Relaxed structures from a DFT study of these cases:
- a Si dangling bond (backed by three N) with added Cl near the interface of SiO2 on Si3N4
- a Si dangling bond (backed by three N) near the interface of SiO2 on Si3N4

They can include metastable forms and reference structures, such as a clean host or a free molecule. Learned potentials proposed many of the starting structures, and made any amorphous part.

A periodic cell (ClH10N81O75Si97, charge +1, net moment 1 μB), relaxed in HSE06:
264
Lattice="11.3 0 0 0 11.3 0 0.0291 0.0511 25.4063" pbc="T T T"
O 6.297 10.159 0.111
Si 6.866 8.639 0.217
N 1.789 6.481 0.344
Si 3.207 9.742 0.284
O 10.498 10.597 0.328
O 9.003 5.905 0.36
N 10.717 7.881 0.436
Si 9.633 2.266 0.694
O 4.995 5.939 0.783
N 4.189 8.381 0.787
N 1.677 9.272 0.874
O 11.077 2.965 0.967
Si 1.148 2.042 1.062
Si 6.124 4.812 1.068
N 3.765 11.166 1.062
Si 5.499 10.932 1.245
N 8.296 3.106 1.292
Si 3.475 3.85 1.322
Si 10.007 6.625 1.397
N 6.263 1.052 1.606
O 2.548 2.566 1.685
N 5.085 3.532 1.719
N 9.263 0.884 1.835
N 6.627 7.98 1.813
Si 10.619 11.14 1.881
N 11.2 5.523 2.008
Si 1.519 6.143 1.961
Si 7.771 1.606 2.069
N 0.676 0.897 2.221
N 2.715 4.983 2.341
Si 5.032 8.436 2.332
N 7.103 5.293 2.426
Si 1.301 9.202 2.563
Si 5.515 2.173 2.703
Si 8.027 3.901 2.797
N 5.194 10.072 2.757
Si 7.394 6.933 2.924
N 9.144 7.116 2.893
H 10.275 9.066 2.935
N 10.985 9.785 2.857
Si 3.75 11.039 2.851
N 1.474 7.553 3.085
N 7.067 2.554 3.409
Si 10.972 4.621 3.45
H 3.533 7.013 3.441
N 2.389 10.19 3.504
N 4.29 1.289 3.605
N 4.396 7.49 3.646
N 9.482 3.859 3.74
Si 0.697 1.706 3.824
N 0.874 3.436 3.75
Si 2.377 4.254 3.841
H 9.714 1.859 4.092
N 10.46 1.291 4.459
Si 9.639 6.715 4.522
N 11.143 5.996 4.645
N 6.806 7.382 4.572
N 2.402 5.677 4.74
Si 1.315 6.915 4.72
N 1.954 1.147 4.901
N 3.435 3.54 4.993
Si 3.518 1.873 5.074
N 8.416 5.557 5.114
Si 5.224 7.151 5.083
Si 1.868 10.723 5.068
H 7.415 2.456 5.2
Si 9.022 4.022 5.455
N 0.318 10.41 5.667
Si 10.281 0.308 5.784
N 9.249 7.779 5.84
Cl 5.788 10.535 5.761
Si 7.774 6.855 5.913
N 8.06 2.708 5.959
Si 3.278 4.985 5.968
N 4.836 5.705 6.051
N 1.815 7.68 6.228
N 3.007 10.128 6.266
N 8.934 10.665 6.296
H 10.822 5.019 6.373
N 5.021 8.222 6.553
N 4.161 1.538 6.674
N 10.155 4.314 6.662
Si 3.26 8.52 6.804
Si 9.328 9.073 6.9
Si 4.177 11.162 6.967
N 10.741 0.841 7.321
N 2.279 5.152 7.384
Si 5.79 5.258 7.446
N 6.996 6.546 7.4
Si 0.368 10.638 7.375
Si 7.478 2.48 7.551
N 6.057 3.535 7.637
Si 1.819 6.762 7.753
N 7.744 9.136 7.788
Si 8.007 10.889 7.769
N 6.813 0.863 7.931
N 10.787 9.272 7.947
Si 6.426 8.099 7.962
N 1.645 0.21 8.142
Si 4.671 2.545 8.094
Si 10.25 3.795 8.248
N 0.582 3.153 8.269
N 3.194 7.656 8.304
Si 0.533 1.49 8.419
N 8.931 2.707 8.509
Si 1.95 4.05 8.648
N 4.239 10.82 8.656
N 3.266 3.083 8.887
N 4.917 5.531 8.864
N 0.597 6.941 8.954
Si 5.681 0.363 9.224
N 8.892 11.158 9.205
Si 0.255 8.598 9.307
Si 2.596 10.962 9.438
Si 4.308 6.997 9.463
N 5.632 8.128 9.495
Si 9.414 1.459 9.598
N 10.219 4.86 9.592
H 5.27 4.959 9.62
N 5.088 1.84 9.694
N 1.719 9.528 9.859
N 11.098 1.262 9.975
N 1.709 4.821 10.173
H 9.386 4.805 10.159
Si 0.246 5.731 10.22
N 6.472 10.639 10.289
Si 3.568 2.288 10.424
N 2.423 0.979 10.661
Si 8.055 11.179 10.692
N 10.923 8.681 10.892
Si 5.877 9.144 10.877
N 8.444 1.577 10.988
N 3.863 6.484 11.039
H 8.812 7.055 11.03
Si 0.65 0.849 11.383
Si 2.927 5.008 11.363
Si 1.193 9.203 11.468
N 3.675 3.466 11.712
N 11.171 6.253 11.845
Si 9.98 7.545 11.774
O 7.066 8.745 11.929
N 4.476 9.166 11.917
N 8.714 10.758 12.238
Si 3.772 7.628 12.33
N 0.969 10.669 12.27
N 2.047 8.003 12.396
Si 9.089 1.17 12.502
N 10.795 1.585 12.596
O 2.233 5.409 12.784
O 5.601 4.736 12.934
Si 1.157 6.611 12.942
Si 7.455 9.935 13.017
N 6.101 11.055 13.027
Si 4.534 3.528 13.266
N 9.612 8.169 13.321
Si 4.625 10.239 13.325
H 10.196 8.968 13.543
O 3.279 11.123 13.512
O 5.417 2.232 13.584
O 8.045 1.637 13.674
N 4.663 7.048 13.752
Si 1.721 10.742 13.799
Si 6.018 5.956 13.917
O 7.46 6.751 13.882
Si 6.516 1.139 13.958
Si 0.124 1.877 14.141
O 1.191 3.077 14.198
O 0.842 6.886 14.514
Si 8.416 7.932 14.526
O 0.935 0.559 14.616
O 3.6 3.725 14.615
O 1.539 9.417 14.667
N 7.577 9.436 14.658
N 4.859 9.539 14.897
O 10.255 2.146 15.195
Si 4.527 7.912 15.248
O 6.21 5.155 15.319
Si 2.246 3.284 15.428
O 6.397 0.522 15.465
Si 1.542 8.02 15.463
Si 6.292 10.185 15.64
O 3.059 7.62 15.829
O 9.121 7.748 15.959
O 2.421 1.87 16.25
O 5.648 7.392 16.32
O 1.534 4.364 16.454
Si 6.341 5.961 16.713
Si 10.242 1.981 16.798
O 10.513 5.794 16.836
O 0.827 8.246 16.879
O 8.753 1.542 17.162
Si 9.306 6.783 17.241
O 6.152 9.959 17.245
O 0.089 0.959 17.269
O 7.831 6.092 17.333
Si 1.694 0.894 17.382
Si 0.216 4.66 17.4
O 10.583 3.362 17.518
O 1.971 10.574 17.489
O 5.473 5.122 17.74
Si 1.221 9.253 18.103
O 4.683 2.792 18.385
Si 7.974 1.785 18.545
O 7.276 3.246 18.582
Si 5.834 10.769 18.622
O 6.84 0.695 18.704
O 2.266 1.571 18.738
Si 5.804 3.906 18.735
O 9.66 7.51 18.657
O 11.095 9.694 18.735
O 4.382 0.162 18.763
O 0.599 5.076 18.896
Si 3.83 1.64 19.14
O 2.099 8.396 19.188
Si 9.975 8.844 19.542
O 9.048 1.501 19.709
O 8.559 9.578 19.768
O 6.033 9.835 19.934
O 5.745 4.623 20.173
O 3.839 6.561 20.209
Si 0.74 4.964 20.497
Si 2.506 7.465 20.47
O 3.923 2.102 20.683
O 1.84 3.805 20.737
O 1.314 6.435 20.915
Si 7.371 9.843 20.851
Si 4.841 5.609 21.076
O 10.594 8.746 21.052
Si 8.963 0.991 21.239
O 10.653 4.544 21.284
Si 3.137 3.239 21.514
O 7.664 11.324 21.493
O 10.233 0.065 21.608
O 2.872 8.451 21.715
O 8.958 2.406 22.033
O 3.998 4.539 21.961
O 5.795 6.529 21.975
O 7.273 8.709 22.004
Si 10.83 9.961 22.127
Si 10.038 3.55 22.448
O 1.108 10.263 22.355
O 2.664 2.466 22.828
Si 6.814 7.401 22.859
Si 2.177 9.208 22.947
O 11.279 2.684 22.994
O 8.092 6.489 23.275
O 10.131 9.47 23.498
Si 1.399 2.944 23.674
O 9.327 4.327 23.688
O 1.441 4.623 23.752
O 1.269 8.153 23.789
O 3.665 6.552 24.001
O 3.204 9.837 24.047
Si 8.332 5.364 24.425
N 6.112 7.789 24.379
Si 2.53 5.511 24.573
H 9.552 1.829 24.731
O 1.485 1.9 24.914
O 6.922 4.771 25.016
Si 4.703 7.172 25.113
Si 9.957 9.281 25.082
O 3.346 4.252 25.186
Si 1.07 7.998 25.376
O 8.441 8.9 25.361

A periodic cell (ClH10N81O75Si97), relaxed in HSE06:
264
Lattice="11.3 0 0 0 11.3 0 0.0291 0.0511 25.4063" pbc="T T T"
O 6.293 10.158 0.12
Si 6.855 8.637 0.242
Si 3.205 9.737 0.301
O 10.484 10.598 0.329
O 9.008 5.903 0.361
N 1.781 6.483 0.352
N 10.708 7.88 0.44
Si 9.623 2.267 0.701
O 4.991 5.934 0.787
N 4.183 8.377 0.81
N 1.667 9.275 0.876
O 11.071 2.966 0.955
Si 1.141 2.042 1.062
Si 6.124 4.813 1.079
N 3.76 11.166 1.062
N 8.29 3.11 1.296
Si 3.471 3.852 1.325
Si 5.493 10.932 1.254
Si 10.001 6.625 1.413
N 6.257 1.055 1.606
O 2.543 2.566 1.671
N 5.082 3.533 1.715
N 9.255 0.887 1.834
N 6.618 7.979 1.831
Si 10.612 11.142 1.886
N 11.197 5.522 2.011
Si 1.516 6.149 1.975
Si 7.763 1.611 2.075
N 0.67 0.897 2.215
N 2.708 4.981 2.34
N 7.105 5.297 2.429
Si 5.024 8.436 2.371
Si 1.298 9.205 2.573
Si 5.506 2.176 2.708
Si 8.025 3.905 2.808
N 5.188 10.079 2.76
N 9.141 7.118 2.9
H 10.268 9.068 2.948
N 10.978 9.785 2.854
Si 3.743 11.046 2.858
Si 7.385 6.936 2.956
N 1.469 7.557 3.087
N 7.06 2.558 3.41
Si 10.972 4.622 3.459
H 3.591 6.953 3.489
N 2.383 10.196 3.501
N 4.27 1.303 3.594
N 0.87 3.429 3.743
N 9.484 3.848 3.74
N 4.403 7.512 3.698
Si 0.702 1.697 3.829
Si 2.372 4.252 3.846
H 9.72 1.862 4.108
N 10.463 1.276 4.455
Si 9.647 6.716 4.533
N 11.154 5.999 4.646
N 6.817 7.384 4.588
N 2.409 5.675 4.735
Si 1.335 6.923 4.733
N 1.955 1.14 4.903
N 3.421 3.534 4.986
Si 3.513 1.875 5.085
N 8.428 5.553 5.107
Si 1.893 10.713 5.09
H 7.406 2.455 5.214
Si 5.236 7.202 5.167
Si 9.023 4.02 5.459
N 0.332 10.4 5.67
Cl 5.875 10.775 5.655
Si 10.29 0.294 5.783
Si 7.781 6.844 5.924
N 9.263 7.769 5.852
N 8.057 2.71 5.965
Si 3.305 4.989 5.959
N 4.871 5.649 6.011
N 1.854 7.689 6.228
N 3.057 10.127 6.252
N 8.943 10.66 6.291
H 10.832 5.01 6.37
N 5.046 8.225 6.599
N 4.142 1.556 6.687
N 10.165 4.305 6.658
Si 3.347 8.51 6.825
Si 9.304 9.066 6.909
Si 4.258 11.159 6.911
N 10.744 0.839 7.318
N 2.284 5.161 7.375
Si 5.792 5.261 7.428
N 7.007 6.536 7.4
Si 0.365 10.626 7.377
Si 7.475 2.485 7.561
N 6.064 3.534 7.66
Si 7.984 10.877 7.748
Si 1.827 6.778 7.751
N 7.707 9.136 7.759
Si 6.334 8.111 7.868
N 6.82 0.875 7.956
N 10.777 9.27 7.952
N 1.646 0.201 8.131
Si 4.673 2.546 8.095
Si 10.26 3.786 8.245
N 0.594 3.149 8.268
Si 0.545 1.485 8.407
N 3.152 7.681 8.351
N 8.941 2.701 8.505
Si 1.961 4.059 8.635
N 4.261 10.823 8.624
N 4.904 5.536 8.844
N 3.271 3.091 8.896
N 0.579 6.936 8.946
Si 5.681 0.362 9.225
N 8.89 11.141 9.186
Si 0.255 8.593 9.301
Si 4.3 7.004 9.446
Si 2.616 10.953 9.406
N 5.622 8.13 9.475
Si 9.421 1.439 9.574
N 10.226 4.843 9.595
H 5.278 4.977 9.601
N 5.084 1.835 9.704
N 1.711 9.54 9.859
N 11.103 1.25 9.964
H 9.38 4.808 10.142
N 1.711 4.824 10.168
Si 0.247 5.729 10.209
N 6.47 10.637 10.296
Si 3.568 2.284 10.418
N 2.43 0.968 10.651
Si 8.059 11.167 10.671
Si 5.88 9.127 10.846
N 10.926 8.679 10.893
N 8.453 1.563 10.97
N 3.874 6.475 11.038
H 8.815 7.048 11.03
Si 0.664 0.838 11.362
Si 2.932 5.009 11.353
Si 1.197 9.203 11.46
N 3.67 3.461 11.715
N 11.175 6.248 11.843
Si 9.987 7.539 11.767
O 7.062 8.735 11.922
N 4.484 9.159 11.912
N 8.716 10.747 12.226
Si 3.778 7.623 12.317
N 0.97 10.665 12.27
N 2.053 8.004 12.396
Si 9.095 1.159 12.481
N 10.801 1.576 12.586
O 2.238 5.407 12.78
O 5.608 4.728 12.938
Si 1.163 6.61 12.932
Si 7.452 9.93 12.997
N 6.102 11.052 13.026
Si 4.533 3.523 13.256
N 9.619 8.161 13.319
Si 4.628 10.232 13.309
H 10.188 8.975 13.525
O 3.284 11.117 13.511
O 5.419 2.232 13.588
O 8.051 1.632 13.657
N 4.668 7.044 13.753
Si 1.724 10.74 13.791
Si 6.522 1.137 13.946
Si 6.019 5.953 13.914
O 7.465 6.744 13.889
Si 0.125 1.87 14.127
O 1.183 3.079 14.2
O 0.85 6.883 14.51
Si 8.419 7.934 14.517
O 0.947 0.562 14.614
O 3.602 3.721 14.613
N 7.58 9.436 14.646
O 1.539 9.421 14.672
N 4.862 9.539 14.892
O 10.256 2.132 15.187
Si 4.531 7.912 15.241
O 6.21 5.155 15.322
Si 2.245 3.286 15.419
O 6.408 0.525 15.459
Si 1.547 8.019 15.455
Si 6.297 10.188 15.624
O 3.064 7.623 15.829
O 9.117 7.756 15.959
O 2.422 1.876 16.252
O 5.647 7.395 16.325
O 1.538 4.369 16.45
Si 6.342 5.965 16.711
Si 10.245 1.981 16.788
O 10.513 5.8 16.831
O 0.833 8.243 16.876
O 8.756 1.548 17.162
Si 9.306 6.789 17.236
O 6.16 9.965 17.235
O 0.09 0.963 17.273
O 7.833 6.094 17.334
Si 1.695 0.896 17.378
Si 0.217 4.664 17.39
O 10.583 3.367 17.502
O 1.971 10.576 17.489
O 5.48 5.125 17.744
Si 1.222 9.251 18.098
O 4.689 2.796 18.391
Si 7.98 1.787 18.546
O 7.282 3.248 18.593
Si 5.841 10.771 18.611
O 6.845 0.698 18.702
O 2.27 1.57 18.736
Si 5.81 3.912 18.741
O 9.662 7.51 18.657
O 11.097 9.691 18.734
O 4.389 0.166 18.758
O 0.595 5.075 18.89
Si 3.834 1.642 19.139
O 2.1 8.399 19.189
Si 9.978 8.843 19.545
O 9.054 1.496 19.708
O 8.561 9.574 19.773
O 6.037 9.837 19.926
O 5.749 4.631 20.178
O 3.837 6.565 20.212
Si 0.736 4.964 20.491
Si 2.503 7.467 20.473
O 3.92 2.103 20.683
O 1.84 3.808 20.728
O 1.31 6.436 20.908
Si 7.369 9.842 20.853
Si 4.841 5.614 21.082
O 10.597 8.746 21.054
Si 8.966 0.99 21.241
O 10.649 4.544 21.275
Si 3.133 3.241 21.514
O 7.663 11.325 21.489
O 10.232 0.061 21.611
O 2.863 8.45 21.719
O 8.958 2.407 22.028
O 3.996 4.54 21.958
O 5.79 6.535 21.982
O 7.261 8.713 22.008
Si 10.828 9.956 22.139
Si 10.034 3.556 22.448
O 1.106 10.259 22.366
O 2.655 2.47 22.825
Si 6.804 7.408 22.877
O 11.278 2.694 22.989
Si 2.173 9.201 22.962
O 8.085 6.497 23.281
O 10.121 9.466 23.502
Si 1.395 2.953 23.68
O 9.317 4.336 23.677
O 1.439 4.631 23.749
O 1.258 8.148 23.795
O 3.66 6.557 24.01
O 3.205 9.824 24.056
Si 8.328 5.371 24.433
N 6.102 7.793 24.392
Si 2.524 5.518 24.584
H 9.536 1.837 24.734
O 1.477 1.901 24.909
O 6.918 4.777 25.018
Si 4.694 7.176 25.133
Si 9.946 9.277 25.093
O 3.34 4.253 25.184
Si 1.061 8 25.387
O 8.43 8.893 25.359

A periodic cell (ClH10N81O75Si97, charge +2), relaxed in HSE06:
264
Lattice="11.3 0 0 0 11.3 0 0.0291 0.0511 25.4063" pbc="T T T"
Si 6.894 8.622 0.147
O 6.31 10.139 0.076
Si 3.222 9.733 0.247
O 9.005 5.9 0.347
N 1.804 6.457 0.324
O 10.525 10.583 0.326
N 10.738 7.869 0.418
Si 9.639 2.233 0.684
O 5.01 5.911 0.73
N 4.205 8.356 0.688
N 1.701 9.252 0.859
O 11.081 2.933 0.965
Si 6.133 4.781 1.037
Si 1.157 2.02 1.065
N 3.785 11.138 1.066
Si 5.519 10.879 1.236
N 8.302 3.067 1.289
Si 3.485 3.822 1.317
Si 10.021 6.614 1.373
N 6.279 0.994 1.637
O 2.549 2.551 1.71
N 5.095 3.497 1.71
N 6.661 7.95 1.729
N 9.277 0.855 1.841
Si 1.525 6.124 1.94
Si 10.633 11.116 1.877
N 11.206 5.503 1.992
Si 7.785 1.571 2.076
N 0.681 0.882 2.237
Si 5.042 8.351 2.219
N 2.735 4.97 2.34
N 7.106 5.268 2.401
Si 1.315 9.165 2.537
Si 5.526 2.136 2.703
N 5.191 9.972 2.73
Si 8.025 3.879 2.777
Si 3.779 10.976 2.848
Si 7.402 6.917 2.864
N 9.151 7.099 2.873
H 10.296 9.042 2.915
N 11.006 9.764 2.856
H 3.808 6.542 3.062
N 1.47 7.526 3.062
N 7.076 2.532 3.41
Si 10.967 4.626 3.443
N 4.428 7.264 3.407
N 2.403 10.145 3.5
N 4.322 1.227 3.631
N 9.467 3.879 3.742
Si 0.685 1.712 3.819
N 0.866 3.436 3.752
Si 2.38 4.229 3.837
H 9.706 1.894 4.115
N 10.447 1.318 4.482
Si 9.638 6.725 4.508
N 6.788 7.366 4.505
N 11.14 6 4.64
N 2.397 5.645 4.745
Si 1.328 6.901 4.691
N 1.945 1.138 4.901
Si 5.174 7.105 4.915
N 3.452 3.511 4.987
Si 1.831 10.716 5.007
Si 3.531 1.837 5.072
N 8.416 5.592 5.147
H 7.428 2.463 5.176
Si 9.01 4.049 5.448
N 0.284 10.425 5.65
Si 10.271 0.336 5.8
N 9.235 7.835 5.81
Cl 5.668 9.887 5.761
Si 7.743 6.923 5.864
N 8.058 2.72 5.951
Si 3.297 4.973 5.957
N 4.843 5.731 6.023
N 4.866 8.396 6.073
N 1.802 7.686 6.197
H 10.838 5.01 6.342
N 2.883 10.197 6.314
N 8.939 10.689 6.355
N 10.167 4.313 6.643
N 4.07 1.536 6.749
Si 3.251 8.557 6.698
Si 9.42 9.095 6.895
N 10.823 0.839 7.332
Si 0.429 10.646 7.347
Si 3.359 0.128 7.365
N 2.324 5.175 7.401
Si 5.776 5.283 7.415
N 7.006 6.58 7.4
Si 7.467 2.468 7.529
N 6.045 3.544 7.618
Si 1.869 6.8 7.736
Si 8.051 10.897 7.84
N 6.795 0.82 7.882
N 7.947 9.112 7.943
N 10.87 9.295 7.947
Si 4.665 2.583 8.118
N 1.749 0.275 8.193
Si 10.239 3.832 8.234
N 3.268 7.719 8.231
N 0.582 3.195 8.276
Si 6.849 7.965 8.355
Si 0.53 1.549 8.454
N 8.932 2.717 8.502
Si 1.957 4.088 8.663
N 4.104 10.871 8.807
N 3.252 3.091 8.925
N 4.952 5.566 8.859
N 0.656 6.969 8.965
Si 5.638 0.364 9.183
Si 0.269 8.605 9.336
N 8.905 11.222 9.264
Si 4.328 7.037 9.43
Si 9.412 1.519 9.648
N 10.207 4.92 9.568
H 5.285 4.983 9.616
N 5.727 8.111 9.592
N 5.099 1.859 9.696
Si 2.571 10.976 9.686
N 1.673 9.562 9.933
N 11.114 1.285 10
N 1.703 4.835 10.19
H 9.424 4.779 10.191
Si 0.252 5.758 10.222
N 6.46 10.671 10.274
Si 3.584 2.326 10.466
Si 8.026 11.252 10.73
N 2.399 1.037 10.785
N 10.876 8.679 10.896
N 8.435 1.651 11.026
N 3.84 6.541 11.007
Si 5.867 9.213 10.951
H 8.772 7.038 11.07
Si 2.933 5.048 11.363
Si 0.613 0.901 11.459
Si 1.117 9.217 11.531
N 3.689 3.513 11.726
N 11.158 6.259 11.85
Si 9.951 7.538 11.797
N 4.44 9.219 11.928
O 7.061 8.803 11.973
Si 3.746 7.663 12.328
N 0.911 10.695 12.31
N 8.687 10.824 12.269
N 2.015 8.024 12.411
Si 9.062 1.231 12.55
N 10.769 1.645 12.634
O 2.244 5.445 12.784
O 5.594 4.775 12.93
Si 1.141 6.619 12.958
N 6.077 11.095 13.047
Si 7.446 9.989 13.066
Si 4.528 3.575 13.296
N 9.595 8.194 13.329
Si 4.598 10.277 13.363
O 3.236 11.135 13.544
O 5.394 2.268 13.608
H 10.199 8.976 13.558
O 8.016 1.684 13.718
N 4.651 7.086 13.737
Si 1.677 10.76 13.843
Si 6.01 5.994 13.915
O 7.446 6.795 13.874
Si 6.487 1.176 13.998
Si 0.112 1.924 14.183
O 1.208 3.093 14.203
O 0.815 6.887 14.523
Si 8.404 7.959 14.544
O 0.89 0.582 14.644
O 3.594 3.771 14.638
O 1.479 9.423 14.681
N 7.573 9.47 14.691
N 4.85 9.56 14.915
O 10.249 2.218 15.231
Si 4.51 7.93 15.249
O 6.208 5.181 15.305
O 6.368 0.541 15.493
Si 2.245 3.3 15.454
Si 1.513 8.021 15.476
Si 6.279 10.203 15.676
O 3.038 7.632 15.808
O 9.116 7.748 15.964
O 2.421 1.873 16.251
O 5.627 7.4 16.314
O 1.511 4.362 16.475
Si 6.322 5.968 16.713
Si 10.235 1.993 16.833
O 10.486 5.777 16.844
O 0.817 8.234 16.897
O 8.748 1.524 17.165
Si 9.29 6.779 17.249
O 0.087 0.963 17.264
O 7.806 6.107 17.337
O 6.142 9.955 17.268
Si 1.69 0.893 17.386
Si 0.198 4.66 17.432
O 1.966 10.571 17.477
O 10.574 3.358 17.585
O 5.446 5.11 17.714
Si 1.222 9.253 18.112
O 4.669 2.772 18.357
Si 7.959 1.782 18.543
O 7.263 3.242 18.541
Si 5.823 10.765 18.648
O 6.823 0.696 18.715
O 2.258 1.565 18.743
Si 5.787 3.89 18.705
O 9.654 7.512 18.654
O 11.096 9.701 18.732
O 4.367 0.146 18.773
O 0.597 5.102 18.914
Si 3.825 1.631 19.137
O 2.101 8.395 19.191
Si 9.971 8.851 19.53
O 9.031 1.513 19.709
O 8.56 9.596 19.739
O 6.032 9.831 19.955
O 5.736 4.598 20.144
O 3.843 6.547 20.19
Si 0.753 4.966 20.514
Si 2.52 7.458 20.468
O 3.935 2.1 20.674
O 1.851 3.801 20.736
Si 7.388 9.838 20.845
O 1.331 6.435 20.936
O 10.585 8.741 21.038
Si 4.847 5.591 21.051
Si 8.968 0.988 21.236
O 10.673 4.533 21.303
Si 3.149 3.231 21.511
O 7.678 11.311 21.5
O 10.248 0.067 21.58
O 2.908 8.446 21.704
O 5.823 6.509 21.928
O 8.969 2.396 22.04
O 4.012 4.53 21.955
O 7.327 8.679 21.975
Si 10.848 9.964 22.096
O 1.129 10.256 22.304
Si 10.061 3.526 22.456
O 2.683 2.447 22.823
Si 6.852 7.367 22.809
Si 2.196 9.215 22.918
O 11.295 2.642 22.995
O 8.117 6.441 23.241
O 10.178 9.479 23.481
Si 1.415 2.912 23.668
O 9.367 4.294 23.712
O 1.445 4.59 23.745
O 1.302 8.154 23.772
O 3.674 6.505 23.955
O 3.204 9.874 24.017
N 6.14 7.762 24.319
Si 8.353 5.336 24.408
Si 2.54 5.48 24.552
H 9.557 1.786 24.725
O 1.512 1.878 24.922
O 6.945 4.731 24.997
Si 4.728 7.138 25.038
Si 9.987 9.275 25.055
O 3.347 4.22 25.184
O 8.466 8.9 25.295
Si 1.093 7.98 25.352
